Relaxed point defects in TiMnFe4 (P-3m1)

Each is one defect in a periodic cell, named by the atoms that it adds and removes. Nearby atoms may have rearranged, and its site needn't be the most stable one. Unless it was free, the lattice is the bulk crystal's, which may come from another functional.

One Mn vacancy (Fe48Mn11Ti12, net moment 137.8 μB), relaxed in r2SCAN:
71
Lattice="8.2896 0 -5.097 -4.1448 7.179 -5.097 4.1448 7.179 5.097" pbc="T T T"
Ti 4.145 7.179 -9.981
Mn 6.214 3.614 -7.646
Mn 0.023 7.169 -7.646
Mn 6.197 10.754 -7.646
Fe 2.181 6.041 -6.823
Fe 6.112 6.047 -6.823
Fe 4.141 9.449 -6.823
Fe 4.146 4.719 -5.989
Fe 2.013 8.408 -5.989
Fe 6.275 8.411 -5.989
Ti 4.145 7.179 -5.31
Ti 6.217 3.59 -5.097
Ti 0 7.179 -5.097
Ti 6.217 10.769 -5.097
Fe 8.288 2.46 -4.205
Fe -2.013 5.95 -4.205
Fe 2.099 5.995 -4.189
Fe 6.194 5.999 -4.189
Fe 4.142 9.543 -4.189
Fe 6.16 13.126 -4.205
Fe 4.156 2.372 -4.124
Fe -0.024 9.573 -4.124
Fe 8.303 9.592 -4.124
Fe 0.021 4.79 -3.471
Fe 4.148 4.779 -3.458
Fe 8.276 4.802 -3.471
Fe 2.065 8.377 -3.458
Fe 6.222 8.381 -3.458
Fe 4.138 11.945 -3.471
Fe 6.322 1.132 -3.371
Fe -2.181 8.317 -3.371
Fe 8.293 12.089 -3.371
Mn 4.145 7.179 -2.626
Mn 2.072 3.59 -2.549
Mn 6.22 3.565 -2.548
Mn -0.023 7.189 -2.548
Mn 8.29 7.179 -2.549
Mn 2.072 10.769 -2.549
Mn 6.237 10.784 -2.548
Fe 2.073 5.993 -1.667
Fe 6.208 5.978 -1.667
Fe 4.153 9.566 -1.667
Fe -0.003 2.4 -1.639
Fe 4.124 2.389 -1.626
Fe 10.357 5.977 -1.639
Fe 0.007 9.592 -1.626
Fe 8.304 9.556 -1.626
Fe 2.08 13.16 -1.639
Fe -0.011 4.807 -0.973
Fe 8.277 4.766 -0.973
Fe 4.169 11.964 -0.973
Fe 2.046 1.184 -0.908
Fe 4.139 4.792 -0.949
Fe 2.081 8.377 -0.949
Fe 6.214 8.367 -0.949
Fe 10.386 8.359 -0.908
Fe 0.002 11.994 -0.908
Ti 2.07 3.606 -0.001
Ti 6.202 3.596 0.001
Ti 0.013 7.189 0.001
Ti 4.145 7.179 0
Ti 8.277 7.169 -0.001
Ti 2.087 10.762 -0.001
Ti 6.219 10.753 0.001
Fe 2.075 5.991 0.949
Fe 6.209 5.981 0.949
Fe 4.15 9.566 0.949
Fe 4.137 4.792 1.667
Fe 2.081 8.38 1.667
Fe 6.216 8.366 1.667
Mn 4.145 7.179 2.626
